Relaxed structures from a DFT study of these cases:
- the reaction Zn(Me2amd)2* + 2 H* (on O) → Zn vacancy holding 2 H + Zn(Me2amd)2(g) (Me2amd = N,N'-dimethylacetamidinate) at a top Zn atom (originally bonded to 3 O) on bare wurtzite ZnO(10-10)
- a top Zn atom (originally bonded to 3 O) carrying 2 Me2amd (the surface has 2 H on its O atoms; Me2amd = N,N'-dimethylacetamidinate) on bare wurtzite ZnO(10-10)
- a top Zn atom (originally bonded to 3 O) carrying 1 Me2amd (the surface has 1 H on its O atoms; Me2amd = N,N'-dimethylacetamidinate) on bare wurtzite ZnO(10-10)
- the etch reaction ZnO(s) + 2 H(Me2amd)(g) → Zn(Me2amd)2(g) + H2O(g) (Me2amd = N,N'-dimethylacetamidinate) of bulk ZnO (P63mc)
- the reaction Zn* + 2 H(Me2amd)(g) → Zn vacancy holding 2 H + Zn(Me2amd)2(g) (Me2amd = N,N'-dimethylacetamidinate) at a top Zn atom (originally bonded to 3 O) on bare wurtzite ZnO(10-10)
- the reaction Zn(Me2amd)* + H(Me2amd)(g) → Zn(Me2amd)2* + H* (on O) (Me2amd = N,N'-dimethylacetamidinate) at a top Zn atom (originally bonded to 3 O) on bare wurtzite ZnO(10-10)

They can include metastable forms and reference structures, such as a clean host or a free molecule. Learned potentials proposed many of the starting structures, and made any amorphous part.

A slab (C8H20N4O64Zn64), relaxed in r2SCAN+rVV10 with the first 64 atoms held:
160
Lattice="12.232 0 0 -5.4269 10.9622 0 0 0 30" pbc="T T F"
O 2.527 0.332 6
O 8.643 0.332 6
O 4.228 3.072 6
O 10.344 3.072 6
O -0.187 5.813 6
O 5.929 5.813 6
O 1.514 8.554 6
O 7.63 8.554 6
Zn 0.992 1.289 6.344
Zn 7.108 1.289 6.344
Zn 2.693 4.03 6.344
Zn 8.809 4.03 6.344
Zn -1.722 6.77 6.344
Zn 4.394 6.77 6.344
Zn -0.02 9.511 6.344
Zn 6.096 9.511 6.344
Zn 3.892 1.382 6.815
Zn 10.008 1.382 6.815
Zn -0.522 4.123 6.815
Zn 5.593 4.123 6.815
Zn 1.179 6.863 6.815
Zn 7.295 6.863 6.815
Zn -3.236 9.604 6.815
Zn 2.88 9.604 6.815
O 5.562 0.35 6.964
O 11.678 0.35 6.964
O 1.147 3.091 6.964
O 7.263 3.091 6.964
O 2.848 5.832 6.964
O 8.964 5.832 6.964
O -1.566 8.572 6.964
O 4.55 8.572 6.964
O 3.349 1.715 8.765
O 9.465 1.715 8.765
O -1.066 4.455 8.765
O 5.05 4.455 8.765
O 0.635 7.196 8.765
O 6.751 7.196 8.765
O -3.779 9.936 8.765
O 2.336 9.936 8.765
Zn 6.102 0.01 8.878
Zn 12.218 0.01 8.878
Zn 1.687 2.75 8.878
Zn 7.803 2.75 8.878
Zn 3.389 5.491 8.878
Zn 9.505 5.491 8.878
Zn -1.026 8.231 8.878
Zn 5.09 8.231 8.878
Zn 3.021 0.02 9.675
Zn 9.136 0.02 9.675
Zn 4.722 2.76 9.675
Zn 10.838 2.76 9.675
Zn 0.307 5.501 9.675
Zn 6.423 5.501 9.675
Zn 2.008 8.242 9.675
Zn 8.124 8.242 9.675
O 0.285 1.722 9.758
O 6.401 1.722 9.758
O 1.986 4.463 9.758
O 8.102 4.463 9.758
O -2.428 7.203 9.758
O 3.688 7.203 9.758
O -0.727 9.944 9.758
O 5.389 9.944 9.758
O 7.582 8.594 11.54
O 2.474 0.323 11.56
O 8.605 0.342 11.579
Zn 0.798 1.36 11.646
Zn 6.943 1.419 11.647
O 4.206 3.042 11.582
O 10.327 3.11 11.581
Zn 2.525 4.085 11.631
O -0.205 5.816 11.555
O 5.928 5.838 11.577
Zn -1.881 6.826 11.59
Zn 4.244 6.883 11.629
O 1.488 8.558 11.558
Zn -0.152 9.645 11.589
Zn 5.902 9.622 11.649
Zn 8.647 4.142 11.652
O -1.616 8.595 12.348
Zn 10.018 1.38 12.443
Zn 5.576 4.123 12.44
Zn 1.257 6.805 12.417
Zn 7.342 6.894 12.395
Zn 3.859 1.317 12.488
O 1.136 3.063 12.538
Zn -0.496 4.143 12.508
O 2.909 5.782 12.512
Zn 2.841 9.594 12.501
O 5.577 0.347 12.553
O 11.666 0.329 12.596
O 7.263 3.116 12.576
O 8.984 5.85 12.603
O 4.523 8.573 12.56
Zn -3.3 9.619 12.561
Zn -0.893 8.254 14.057
O 0.661 7.145 14.25
O 6.726 7.294 14.326
O 3.345 1.614 14.391
O 9.442 1.767 14.357
O -1.033 4.5 14.425
O 5.066 4.501 14.37
O -3.76 9.716 14.437
O 2.304 9.914 14.419
Zn 6.092 0.062 14.476
Zn 1.684 2.708 14.461
Zn 7.79 2.824 14.531
Zn 3.331 5.513 14.478
Zn -2.68 5.555 14.516
Zn 4.925 8.284 14.515
H 7.363 7.968 14.646
Zn 6.868 10.827 14.552
Zn -1.181 2.651 14.912
Zn 4.83 2.67 14.936
Zn 3.853 10.921 14.945
Zn 6.594 5.447 14.969
H -2.929 7.971 15.245
O -0.73 9.858 15.171
O 0.31 1.638 15.285
O 6.405 1.75 15.326
O 2.021 4.391 15.26
O 8.154 4.551 15.347
Zn 0.459 5.486 15.288
O -2.19 7.336 15.33
Zn 2.008 8.147 15.27
Zn -2.449 10.854 15.345
O 3.64 7.183 15.35
O 5.36 9.939 15.353
Zn -0.972 8.665 16.675
H 2.79 2.237 17.005
N 0.94 8.205 17.135
H 1.323 10.257 17.185
N 2.707 0.175 17.306
N 0.419 5.96 17.279
H -0.252 4.004 17.509
H 1.238 1.692 17.585
C 2.315 1.527 17.687
C 1.034 6.994 17.786
C 1.542 9.379 17.796
N -2.38 8.948 17.948
H 2.631 9.295 17.883
H 1.428 4.222 17.964
C 0.441 4.69 18
C -2.949 10.141 18.145
H -2.27 6.919 18.385
H 8.352 7.585 18.599
H 2.64 1.781 18.701
C -2.813 7.8 18.728
H 2.872 7.276 18.793
H 1.126 9.56 18.793
H 0.118 4.799 19.039
C 1.866 6.921 19.03
H -4.648 9.556 19.29
C -3.856 10.305 19.336
H 1.107 0.323 19.367
H 1.94 5.913 19.421
H 1.47 7.577 19.809
H -2.622 7.917 19.802
H -3.312 10.138 20.269

A slab (C8H20N4O64Zn64), relaxed in r2SCAN+rVV10 with the first 64 atoms held:
160
Lattice="12.232 0 0 -5.4269 10.9622 0 0 0 30" pbc="T T F"
O 2.527 0.332 6
O 8.643 0.332 6
O 4.228 3.072 6
O 10.344 3.072 6
O -0.187 5.813 6
O 5.929 5.813 6
O 1.514 8.554 6
O 7.63 8.554 6
Zn 0.992 1.289 6.344
Zn 7.108 1.289 6.344
Zn 2.693 4.03 6.344
Zn 8.809 4.03 6.344
Zn -1.722 6.77 6.344
Zn 4.394 6.77 6.344
Zn -0.02 9.511 6.344
Zn 6.096 9.511 6.344
Zn 3.892 1.382 6.815
Zn 10.008 1.382 6.815
Zn -0.522 4.123 6.815
Zn 5.593 4.123 6.815
Zn 1.179 6.863 6.815
Zn 7.295 6.863 6.815
Zn -3.236 9.604 6.815
Zn 2.88 9.604 6.815
O 5.562 0.35 6.964
O 11.678 0.35 6.964
O 1.147 3.091 6.964
O 7.263 3.091 6.964
O 2.848 5.832 6.964
O 8.964 5.832 6.964
O -1.566 8.572 6.964
O 4.55 8.572 6.964
O 3.349 1.715 8.765
O 9.465 1.715 8.765
O -1.066 4.455 8.765
O 5.05 4.455 8.765
O 0.635 7.196 8.765
O 6.751 7.196 8.765
O -3.779 9.936 8.765
O 2.336 9.936 8.765
Zn 6.102 0.01 8.878
Zn 12.218 0.01 8.878
Zn 1.687 2.75 8.878
Zn 7.803 2.75 8.878
Zn 3.389 5.491 8.878
Zn 9.505 5.491 8.878
Zn -1.026 8.231 8.878
Zn 5.09 8.231 8.878
Zn 3.021 0.02 9.675
Zn 9.136 0.02 9.675
Zn 4.722 2.76 9.675
Zn 10.838 2.76 9.675
Zn 0.307 5.501 9.675
Zn 6.423 5.501 9.675
Zn 2.008 8.242 9.675
Zn 8.124 8.242 9.675
O 0.285 1.722 9.758
O 6.401 1.722 9.758
O 1.986 4.463 9.758
O 8.102 4.463 9.758
O -2.428 7.203 9.758
O 3.688 7.203 9.758
O -0.727 9.944 9.758
O 5.389 9.944 9.758
O 7.582 8.594 11.541
O 2.474 0.323 11.56
O 8.605 0.343 11.578
Zn 0.798 1.36 11.646
Zn 6.943 1.419 11.648
O 4.206 3.042 11.582
O 10.326 3.11 11.58
Zn 2.525 4.085 11.631
O -0.205 5.816 11.555
O 5.928 5.838 11.577
Zn -1.881 6.826 11.59
Zn 4.244 6.883 11.63
O 1.487 8.558 11.558
Zn -0.152 9.645 11.59
Zn 5.901 9.621 11.649
Zn 8.646 4.142 11.652
O -1.616 8.595 12.347
Zn 10.018 1.382 12.443
Zn 5.575 4.123 12.442
Zn 1.256 6.805 12.417
Zn 7.34 6.894 12.396
Zn 3.858 1.317 12.49
O 1.136 3.064 12.536
Zn -0.497 4.143 12.508
O 2.908 5.782 12.513
Zn 2.841 9.595 12.5
O 5.576 0.348 12.553
O 11.666 0.329 12.595
O 7.262 3.117 12.577
O 8.982 5.849 12.601
O 4.522 8.573 12.56
Zn -3.3 9.619 12.561
Zn -0.892 8.255 14.057
O 0.661 7.144 14.251
O 6.724 7.293 14.329
O 3.344 1.614 14.393
O 9.442 1.771 14.356
O -1.034 4.499 14.425
O 5.064 4.502 14.372
O -3.76 9.717 14.436
O 2.303 9.916 14.417
Zn 6.089 0.063 14.477
Zn 1.683 2.709 14.458
Zn 7.789 2.828 14.533
Zn 3.329 5.513 14.479
Zn -2.682 5.552 14.514
Zn 4.924 8.286 14.516
H 7.362 7.966 14.649
Zn 6.868 10.828 14.551
Zn -1.178 2.649 14.914
Zn 4.828 2.671 14.939
Zn 3.849 10.925 14.942
Zn 6.591 5.448 14.975
H -2.927 7.969 15.242
O -0.729 9.857 15.174
O 0.312 1.637 15.285
O 6.405 1.751 15.325
O 2.018 4.391 15.262
Zn 0.455 5.486 15.289
O -2.19 7.332 15.323
Zn 2.007 8.149 15.267
O 5.356 9.943 15.349
Zn -2.448 10.852 15.348
O 8.153 4.553 15.353
O 3.639 7.184 15.351
Zn -0.971 8.658 16.676
H 2.612 2.217 16.947
N 0.941 8.206 17.134
H 1.319 10.26 17.191
N 2.707 0.164 17.309
N 0.42 5.963 17.281
H -0.269 4.015 17.535
C 2.281 1.501 17.701
H 1.192 1.598 17.757
C 1.052 6.992 17.776
C 1.548 9.378 17.794
H 1.431 4.211 17.929
N -2.413 8.922 17.916
H 2.638 9.297 17.871
C 0.452 4.691 18
H -2.515 6.857 18.112
C -2.963 10.119 18.134
C -2.886 7.743 18.629
H 8.254 7.67 18.643
H 2.722 1.806 18.658
H 2.924 7.259 18.718
H 1.142 9.552 18.797
C 1.925 6.91 18.992
H -4.898 10.455 18.969
H 0.168 4.804 19.05
C -3.87 10.325 19.318
H 2.009 5.899 19.374
H -2.526 7.7 19.666
H 1.828 0.275 19.847
H 1.564 7.564 19.787
H -3.839 9.496 20.018

A slab (C8H20N4O64Zn64), relaxed in r2SCAN+rVV10 with the first 64 atoms held:
160
Lattice="12.232 0 0 -5.4269 10.9622 0 0 0 30" pbc="T T F"
O 2.527 0.332 6
O 8.643 0.332 6
O 4.228 3.072 6
O 10.344 3.072 6
O -0.187 5.813 6
O 5.929 5.813 6
O 1.514 8.554 6
O 7.63 8.554 6
Zn 0.992 1.289 6.344
Zn 7.108 1.289 6.344
Zn 2.693 4.03 6.344
Zn 8.809 4.03 6.344
Zn -1.722 6.77 6.344
Zn 4.394 6.77 6.344
Zn -0.02 9.511 6.344
Zn 6.096 9.511 6.344
Zn 3.892 1.382 6.815
Zn 10.008 1.382 6.815
Zn -0.522 4.123 6.815
Zn 5.593 4.123 6.815
Zn 1.179 6.863 6.815
Zn 7.295 6.863 6.815
Zn -3.236 9.604 6.815
Zn 2.88 9.604 6.815
O 5.562 0.35 6.964
O 11.678 0.35 6.964
O 1.147 3.091 6.964
O 7.263 3.091 6.964
O 2.848 5.832 6.964
O 8.964 5.832 6.964
O -1.566 8.572 6.964
O 4.55 8.572 6.964
O 3.349 1.715 8.765
O 9.465 1.715 8.765
O -1.066 4.455 8.765
O 5.05 4.455 8.765
O 0.635 7.196 8.765
O 6.751 7.196 8.765
O -3.779 9.936 8.765
O 2.336 9.936 8.765
Zn 6.102 0.01 8.878
Zn 12.218 0.01 8.878
Zn 1.687 2.75 8.878
Zn 7.803 2.75 8.878
Zn 3.389 5.491 8.878
Zn 9.505 5.491 8.878
Zn -1.026 8.231 8.878
Zn 5.09 8.231 8.878
Zn 3.021 0.02 9.675
Zn 9.136 0.02 9.675
Zn 4.722 2.76 9.675
Zn 10.838 2.76 9.675
Zn 0.307 5.501 9.675
Zn 6.423 5.501 9.675
Zn 2.008 8.242 9.675
Zn 8.124 8.242 9.675
O 0.285 1.722 9.758
O 6.401 1.722 9.758
O 1.986 4.463 9.758
O 8.102 4.463 9.758
O -2.428 7.203 9.758
O 3.688 7.203 9.758
O -0.727 9.944 9.758
O 5.389 9.944 9.758
O 2.481 0.36 11.543
O 7.586 8.58 11.542
O 8.594 0.318 11.578
Zn 0.792 1.356 11.641
Zn 6.943 1.404 11.643
O 4.218 3.061 11.581
O 10.308 3.096 11.58
Zn 2.544 4.091 11.613
O -0.219 5.818 11.552
O 5.938 5.84 11.564
Zn -1.918 6.825 11.594
Zn 4.282 6.903 11.631
O 1.495 8.562 11.561
Zn -0.147 9.644 11.586
Zn 8.619 4.144 11.651
Zn 5.91 9.607 11.666
O -1.619 8.6 12.324
Zn 10.01 1.356 12.429
Zn 5.597 4.147 12.446
Zn 1.234 6.817 12.398
Zn 3.872 1.332 12.469
O 1.134 3.092 12.541
Zn -0.531 4.144 12.482
O 2.896 5.794 12.513
Zn -3.312 9.631 12.533
Zn 2.876 9.562 12.514
O 5.572 0.344 12.564
O 11.67 0.336 12.607
O 7.256 3.091 12.589
O 8.969 5.834 12.59
Zn 7.291 6.944 12.561
O 4.548 8.564 12.615
Zn -0.951 8.268 14.049
O 0.63 7.149 14.241
O 9.442 1.692 14.347
O 3.376 1.71 14.378
Zn 1.651 2.609 14.374
O -1.045 4.475 14.414
O 5.05 4.466 14.39
Zn 3.471 5.633 14.384
O 6.721 7.171 14.383
O 2.306 9.881 14.426
O -3.67 9.952 14.373
Zn 6.114 0.023 14.467
Zn 7.802 2.758 14.531
Zn 9.482 5.505 14.484
Zn 5.119 8.2 14.622
Zn -5.354 10.822 14.585
Zn -1.235 2.623 14.913
Zn 4.927 2.65 14.93
Zn 6.647 5.428 14.982
Zn 3.875 10.837 14.953
O 2 4.44 15.229
H -3.074 7.836 15.167
O -0.706 9.833 15.189
O 0.298 1.688 15.343
Zn 0.283 5.578 15.289
O -2.256 7.306 15.264
Zn 1.978 8.138 15.282
Zn -2.35 10.942 15.311
O 6.438 1.679 15.368
O 8.173 4.442 15.382
O 3.618 7.212 15.403
O 5.4 9.933 15.428
H 2.265 4.305 16.146
Zn -1.16 8.67 16.667
N 0.764 8.146 17.155
H 1.171 10.194 17.185
N 2.818 0.209 17.293
H 1.535 1.911 17.279
H 3.281 2.229 17.31
N 0.325 5.88 17.264
H -0.256 3.882 17.393
H 7.697 7.785 17.524
C 2.493 1.57 17.693
N -2.751 8.926 17.727
H -3.059 6.864 17.771
C 0.782 6.965 17.844
C 1.343 9.328 17.826
H 6.875 10.048 17.886
C -3.25 10.154 17.862
C 0.2 4.642 18.029
H 2.424 9.224 17.973
C -3.581 7.774 18.064
H 1.167 4.245 18.36
C -4.557 10.339 18.579
H 2.486 1.693 18.782
H 0.879 9.54 18.795
H 0.7 0.413 18.853
H -0.438 4.765 18.908
H -3.791 7.716 19.137
C 1.315 6.954 19.246
H 2.324 7.37 19.249
H -4.637 9.711 19.466
H 1.347 5.959 19.676
H 0.708 7.594 19.889

A slab (C8H20N4O64Zn64), relaxed in r2SCAN+rVV10 with the first 64 atoms held:
160
Lattice="12.232 0 0 -5.4269 10.9622 0 0 0 30" pbc="T T F"
O 2.527 0.332 6
O 8.643 0.332 6
O 4.228 3.072 6
O 10.344 3.072 6
O -0.187 5.813 6
O 5.929 5.813 6
O 1.514 8.554 6
O 7.63 8.554 6
Zn 0.992 1.289 6.344
Zn 7.108 1.289 6.344
Zn 2.693 4.03 6.344
Zn 8.809 4.03 6.344
Zn -1.722 6.77 6.344
Zn 4.394 6.77 6.344
Zn -0.02 9.511 6.344
Zn 6.096 9.511 6.344
Zn 3.892 1.382 6.815
Zn 10.008 1.382 6.815
Zn -0.522 4.123 6.815
Zn 5.593 4.123 6.815
Zn 1.179 6.863 6.815
Zn 7.295 6.863 6.815
Zn -3.236 9.604 6.815
Zn 2.88 9.604 6.815
O 5.562 0.35 6.964
O 11.678 0.35 6.964
O 1.147 3.091 6.964
O 7.263 3.091 6.964
O 2.848 5.832 6.964
O 8.964 5.832 6.964
O -1.566 8.572 6.964
O 4.55 8.572 6.964
O 3.349 1.715 8.765
O 9.465 1.715 8.765
O -1.066 4.455 8.765
O 5.05 4.455 8.765
O 0.635 7.196 8.765
O 6.751 7.196 8.765
O -3.779 9.936 8.765
O 2.336 9.936 8.765
Zn 6.102 0.01 8.878
Zn 12.218 0.01 8.878
Zn 1.687 2.75 8.878
Zn 7.803 2.75 8.878
Zn 3.389 5.491 8.878
Zn 9.505 5.491 8.878
Zn -1.026 8.231 8.878
Zn 5.09 8.231 8.878
Zn 3.021 0.02 9.675
Zn 9.136 0.02 9.675
Zn 4.722 2.76 9.675
Zn 10.838 2.76 9.675
Zn 0.307 5.501 9.675
Zn 6.423 5.501 9.675
Zn 2.008 8.242 9.675
Zn 8.124 8.242 9.675
O 0.285 1.722 9.758
O 6.401 1.722 9.758
O 1.986 4.463 9.758
O 8.102 4.463 9.758
O -2.428 7.203 9.758
O 3.688 7.203 9.758
O -0.727 9.944 9.758
O 5.389 9.944 9.758
O 2.497 0.295 11.581
O 8.605 0.358 11.557
Zn 0.852 1.368 11.63
Zn 6.915 1.385 11.629
O 4.207 3.06 11.581
O 10.315 3.098 11.561
Zn 2.543 4.116 11.635
Zn 8.635 4.127 11.609
O -0.22 5.823 11.562
O 5.92 5.851 11.561
Zn -1.894 6.873 11.606
Zn 4.236 6.88 11.641
O 1.467 8.573 11.557
O 7.611 8.579 11.55
Zn -0.215 9.629 11.643
Zn 5.936 9.606 11.645
Zn 10.033 1.364 12.408
Zn -0.493 4.102 12.419
Zn 1.189 6.857 12.426
Zn 2.883 9.595 12.426
O 11.691 0.355 12.546
Zn 3.865 1.335 12.502
O 7.255 3.105 12.524
Zn 5.583 4.157 12.452
O 2.851 5.821 12.548
O 8.955 5.824 12.525
Zn 7.283 6.917 12.521
O -1.591 8.549 12.523
O 5.566 0.351 12.557
O 1.159 3.076 12.557
O 4.548 8.571 12.557
Zn -3.288 9.581 12.6
O 9.435 1.769 14.314
Zn -2.72 5.519 14.333
O 0.596 7.185 14.346
O 2.289 9.964 14.322
O 3.363 1.63 14.403
Zn 7.709 2.679 14.379
O -1.07 4.477 14.359
O 5.126 4.465 14.362
O 6.882 7.241 14.385
Zn -1.047 8.325 14.391
Zn 6.026 0.039 14.523
Zn 1.734 2.699 14.49
Zn 3.438 5.49 14.482
Zn 5.172 8.226 14.517
O -3.776 9.823 14.474
Zn -5.361 10.954 14.484
Zn -1.203 2.632 14.89
Zn 0.553 5.36 14.901
Zn 2.168 8.151 14.908
Zn 3.844 10.9 14.877
Zn 4.839 2.671 14.978
O 5.387 9.991 15.215
O 0.315 1.713 15.31
O 2.072 4.413 15.31
O 8.135 4.441 15.282
Zn 6.403 5.635 15.299
O -2.44 7.171 15.32
O 3.713 7.209 15.277
O -0.704 9.904 15.307
O 6.411 1.736 15.368
Zn -2.367 10.857 15.435
Zn 7.986 8.369 15.798
H 8.288 4.332 16.228
H -2.093 7.109 16.217
H 2.388 2.229 17.122
N 6.091 5.771 17.197
N 6.451 8.061 17.22
N 2.573 0.169 17.3
H 5.812 3.71 17.312
H 6.763 10.126 17.382
H 4.311 4.629 17.522
N -3.074 8.853 17.529
C 5.388 4.621 17.748
C 5.87 6.989 17.721
C 2.68 1.495 17.876
H 8.847 6.818 17.882
C 6.216 9.337 17.893
H 5.161 9.627 17.868
C -2.844 10.048 18.066
H 3.704 1.736 18.202
C -3.028 7.703 18.416
H 3.992 6.588 18.649
H 2.01 1.645 18.729
H 5.499 4.527 18.834
H -2.015 7.49 18.788
C 4.937 7.071 18.903
H 6.554 9.32 18.937
H 4.733 8.089 19.212
H -3.684 7.796 19.293
C -2.583 10.165 19.548
H 3.242 0.177 19.817
H 5.356 6.531 19.756
H -1.872 9.404 19.869
H -3.503 10.001 20.116

A slab (C8H20N4O64Zn64), relaxed in r2SCAN+rVV10 with the first 64 atoms held:
160
Lattice="12.232 0 0 -5.4269 10.9622 0 0 0 30" pbc="T T F"
O 2.527 0.332 6
O 8.643 0.332 6
O 4.228 3.072 6
O 10.344 3.072 6
O -0.187 5.813 6
O 5.929 5.813 6
O 1.514 8.554 6
O 7.63 8.554 6
Zn 0.992 1.289 6.344
Zn 7.108 1.289 6.344
Zn 2.693 4.03 6.344
Zn 8.809 4.03 6.344
Zn -1.722 6.77 6.344
Zn 4.394 6.77 6.344
Zn -0.02 9.511 6.344
Zn 6.096 9.511 6.344
Zn 3.892 1.382 6.815
Zn 10.008 1.382 6.815
Zn -0.522 4.123 6.815
Zn 5.593 4.123 6.815
Zn 1.179 6.863 6.815
Zn 7.295 6.863 6.815
Zn -3.236 9.604 6.815
Zn 2.88 9.604 6.815
O 5.562 0.35 6.964
O 11.678 0.35 6.964
O 1.147 3.091 6.964
O 7.263 3.091 6.964
O 2.848 5.832 6.964
O 8.964 5.832 6.964
O -1.566 8.572 6.964
O 4.55 8.572 6.964
O 3.349 1.715 8.765
O 9.465 1.715 8.765
O -1.066 4.455 8.765
O 5.05 4.455 8.765
O 0.635 7.196 8.765
O 6.751 7.196 8.765
O -3.779 9.936 8.765
O 2.336 9.936 8.765
Zn 6.102 0.01 8.878
Zn 12.218 0.01 8.878
Zn 1.687 2.75 8.878
Zn 7.803 2.75 8.878
Zn 3.389 5.491 8.878
Zn 9.505 5.491 8.878
Zn -1.026 8.231 8.878
Zn 5.09 8.231 8.878
Zn 3.021 0.02 9.675
Zn 9.136 0.02 9.675
Zn 4.722 2.76 9.675
Zn 10.838 2.76 9.675
Zn 0.307 5.501 9.675
Zn 6.423 5.501 9.675
Zn 2.008 8.242 9.675
Zn 8.124 8.242 9.675
O 0.285 1.722 9.758
O 6.401 1.722 9.758
O 1.986 4.463 9.758
O 8.102 4.463 9.758
O -2.428 7.203 9.758
O 3.688 7.203 9.758
O -0.727 9.944 9.758
O 5.389 9.944 9.758
O 8.598 0.386 11.537
O 1.459 8.576 11.545
O 2.469 0.306 11.572
Zn 6.911 1.404 11.648
O 4.208 3.101 11.581
O 10.324 3.054 11.577
Zn 2.511 4.117 11.648
Zn 8.654 4.103 11.629
O -0.18 5.834 11.58
O 5.919 5.838 11.572
Zn 4.215 6.819 11.597
Zn -1.852 6.881 11.624
O 7.61 8.558 11.554
Zn -0.212 9.625 11.638
Zn 5.982 9.658 11.591
Zn 0.797 1.365 11.664
O 4.508 8.603 12.331
Zn 3.85 1.375 12.44
Zn -0.517 4.112 12.435
Zn 7.372 6.824 12.407
Zn 2.836 9.65 12.424
O 5.528 0.358 12.548
Zn 9.977 1.347 12.514
O 7.265 3.097 12.545
Zn 5.613 4.147 12.5
O 9.02 5.81 12.532
Zn 1.21 6.894 12.48
O 11.659 0.326 12.621
O 1.143 3.068 12.576
O 2.852 5.82 12.561
O -1.559 8.557 12.578
Zn -3.272 9.566 12.557
Zn 5.12 8.305 14.092
O 6.829 7.275 14.314
O 2.339 9.982 14.281
O 3.317 1.683 14.37
O 9.428 1.718 14.407
O -1.073 4.455 14.353
O 5.092 4.526 14.393
O 0.722 7.24 14.411
O -3.832 9.8 14.418
Zn 6.084 0.031 14.485
Zn 1.653 2.728 14.536
Zn 7.765 2.827 14.496
Zn 3.387 5.494 14.487
Zn 9.438 5.466 14.457
Zn -0.968 8.293 14.465
H 7.466 7.956 14.621
Zn 6.783 10.861 14.577
Zn -1.223 2.634 14.937
Zn 4.842 2.7 14.908
Zn 0.461 5.423 14.952
Zn -2.329 10.8 14.954
O 3.854 7.256 15.163
Zn 2.174 8.284 15.169
Zn 9.126 0.017 15.321
O 6.382 1.747 15.282
O 2.007 4.46 15.323
O 8.049 4.527 15.298
O 5.269 9.82 15.317
O 0.282 1.643 15.351
Zn 6.448 5.562 15.421
O -2.121 7.034 15.408
O -0.712 9.958 15.366
H -2.796 7.517 15.892
Zn 4.622 8.381 16.644
N 8.372 0.066 17.181
H 8.781 2.105 17.234
N 2.671 8.738 17.218
N 6.065 5.809 17.373
H 2.455 6.671 17.42
H 7.092 1.723 17.485
H 5.529 3.8 17.486
C 8.107 1.396 17.718
N 6.203 8.074 17.697
C 2.351 9.984 17.692
H 6.476 10.133 17.74
H 7.227 4.079 17.841
H 1.017 7.568 17.926
C 2.113 7.575 17.928
H -4.259 9.235 17.926
C 6.22 4.489 17.978
C 6.585 6.847 18.025
C 6.91 9.244 18.199
H 0.346 9.756 18.296
C 1.286 10.098 18.742
H 8.29 1.446 18.796
H 5.973 4.49 19.045
H 8.149 5.722 18.986
H 2.455 7.521 18.968
H 6.574 0.157 19.079
C 7.582 6.639 19.136
H 8.276 7.473 19.205
H 6.837 9.347 19.287
H 1.495 9.46 19.601
H 7.066 6.564 20.098
